Relaxed surfaces of Sr2La2O5 (Cmcm)

Miller indices refer to the conventional cell with roughly a = 3.6 Å, b = 11.9 Å, c = 14.5 Å. A slab's termination, or an adsorbate's site, needn't be the most stable one. Unless it was free, the lattice is the bulk crystal's, which may come from another functional.

A (001) slab (4 La, 10 O and 4 Sr atoms), relaxed in r2SCAN with the first 8 atoms held:
18
Lattice="3.535 0 0 1.7675 5.9699 0 0 0 28.9782" pbc="T T F"
Sr 0 0 11.549
O 1.767 1.769 12.2
La 3.535 3.137 13.273
O 1.767 4.736 13.699
Sr 1.767 0.139 15.279
O 3.535 1.88 15.279
O 1.767 4.736 16.859
La 3.535 3.137 17.285
O 1.767 4.159 8.03
Sr 3.535 5.631 8.17
O 3.535 1.179 9.336
La 1.767 2.809 9.777
O 3.535 4.263 10.839
O 1.767 1.769 18.413
Sr 1.767 5.925 19.058
O 3.535 4.167 19.586
La 1.767 2.736 20.647
O 3.535 1.416 21.016

A (131) slab (16 La, 40 O and 16 Sr atoms), relaxed in r2SCAN with the first 26 atoms held:
72
Lattice="7.9847 0 0 2.3475 15.1503 0 0 0 26.6533" pbc="T T F"
La 8.929 12.433 11.396
La 7.983 4.823 11.594
O 6.56 11.968 11.577
Sr 4.36 10.341 11.705
O 1.884 10.313 11.868
O 5.786 5.808 12.188
Sr 3.29 6.422 12.446
O 8.778 7.037 12.704
O 4.695 2.532 13.025
Sr 2.22 2.504 13.188
O 8.004 0.877 13.315
La 6.582 8.022 13.298
La 5.635 0.412 13.497
O 4.213 8.396 13.628
Sr 3.29 13.767 13.747
O 5.786 14.433 13.716
O 8.778 13.101 13.778
O 8.004 3.988 13.867
La 6.582 11.972 13.998
La 5.635 4.362 14.197
O 4.213 11.507 14.18
Sr 2.012 9.88 14.307
O 7.521 9.851 14.47
O 3.439 5.347 14.791
Sr 0.942 5.961 15.049
O 6.431 6.576 15.307
O 1.298 3.381 8.072
Sr 6.655 3.345 8.208
La 2.374 1.321 8.301
O 4.679 1.724 8.362
Sr 7.937 14.655 8.532
O 0.133 0.148 8.576
O 5.451 14.021 8.659
La 3.304 12.922 8.791
O 4.706 4.849 8.905
La 2.396 5.224 9.016
O 8.79 12.346 9.056
Sr 6.596 11.061 9.338
O 4.308 11.039 9.354
O 8.184 6.311 9.702
Sr 5.608 6.872 9.841
O 3.105 7.342 10.191
O 6.982 2.98 10.51
Sr 4.498 2.94 10.635
O 2.335 1.347 10.67
La 9.056 8.374 10.688
La 7.949 0.863 10.849
O 6.659 8.897 10.902
O 3.144 13.543 11.108
Sr 5.622 14.254 11.133
O 8.12 14.851 11.075
O 2.352 4.419 11.255
Sr 7.777 2.036 15.701
O 5.674 0.389 15.809
O 2.284 2.072 15.76
La 4.307 7.669 15.932
La 5.612 15.022 16.05
O 3.487 13.993 16.214
O 1.94 7.916 16.284
O 6.407 12.775 16.295
Sr 8.94 13.314 16.324
O 5.719 3.659 16.422
O 1.888 11.109 16.539
La 4.147 11.575 16.576
La 3.341 3.994 16.746
Sr 7.694 9.488 16.892
O 5.197 9.566 16.865
O 1.193 5.012 17.373
Sr 6.576 5.626 17.665
O 4.076 6.025 17.765
La 1.863 6.952 18.374
O 7.795 7.573 18.447

A (132) slab (20 La, 50 O and 20 Sr atoms), relaxed in r2SCAN:
90
Lattice="7.9847 0 0 -3.2897 15.8268 0 0 0 28.5861" pbc="T T F"
O -0.22 2.327 8.233
La 5.692 2.89 8.393
O 3.493 3.744 9.135
Sr 0.965 4.218 9.248
La -1.372 10.427 9.285
O 0.834 11.465 9.32
Sr 3.33 12.182 9.322
La 0.153 13.93 9.276
O 2.377 0.134 9.403
Sr 7.873 0.159 9.375
O -2.159 12.814 9.438
O 2.416 14.4 9.435
O -0.397 8.472 9.507
Sr 1.907 8.568 9.543
O 4.145 9.828 9.499
O 6.405 4.631 9.666
O 5.545 1.647 10.325
La 4.343 5.663 10.384
La 3.175 1.867 10.64
O 1.981 6.144 10.586
O 1.112 2.965 11.446
O 0.077 13.695 11.62
Sr -0.405 7.481 11.71
O -1.511 10.663 11.682
Sr 6.6 3.373 11.821
O 5.162 7.345 11.839
La 4.283 9.549 11.824
Sr 0.966 11.4 11.821
La -2.285 13.248 11.787
O 4.706 15.4 11.769
O 1.851 9.071 11.916
O 3.492 12.036 11.852
Sr 2.219 15.263 11.854
O 4.178 4.217 12.21
La 1.9 4.958 12.828
O 3.275 0.843 12.858
La 0.926 1.163 13.233
O -0.461 5.222 13.228
O 6.721 2.016 13.997
Sr 5.262 6.51 14.151
O 4.081 9.875 14.236
O -2.271 12.842 14.21
O 2.374 14.501 14.247
Sr 4.232 2.617 14.293
O 2.8 6.56 14.339
La 1.837 8.709 14.292
Sr -1.405 10.53 14.293
La 3.337 12.352 14.294
O -0.539 8.219 14.377
O 1.093 11.186 14.35
Sr -0.088 14.551 14.435
O 1.743 3.218 14.589
O 0.941 0.012 15.358
La -0.447 4.071 15.353
O 5.189 4.391 15.728
La 6.564 0.276 15.758
O 4.286 1.017 16.376
Sr 2.955 5.798 16.732
O 1.682 9.025 16.734
O 3.324 11.99 16.67
O 0.012 13.716 16.747
Sr 1.864 1.861 16.765
O 0.468 5.661 16.817
La -0.525 7.813 16.799
Sr 4.208 9.661 16.766
La 0.891 11.511 16.762
O -1.299 10.397 16.904
Sr -2.406 13.579 16.876
O 5.098 7.366 16.966
O 7.352 2.269 17.14
La 5.288 3.367 17.946
O 3.193 14.917 18
La 0.831 15.398 18.202
O 2.919 3.587 18.261
O 2.059 0.603 18.92
Sr 3.267 12.493 19.043
O -0.652 8.247 19.148
O 1.029 11.233 19.087
O -2.414 12.588 19.079
Sr 0.591 5.075 19.212
O 6.087 5.1 19.184
O 2.758 6.661 19.151
Sr 7.499 1.016 19.338
La 5.021 7.13 19.31
Sr 1.844 8.879 19.265
O 4.34 9.595 19.266
La -1.439 10.634 19.301
O 4.971 1.49 19.451
La 2.772 2.344 20.193
O 0.699 2.907 20.353
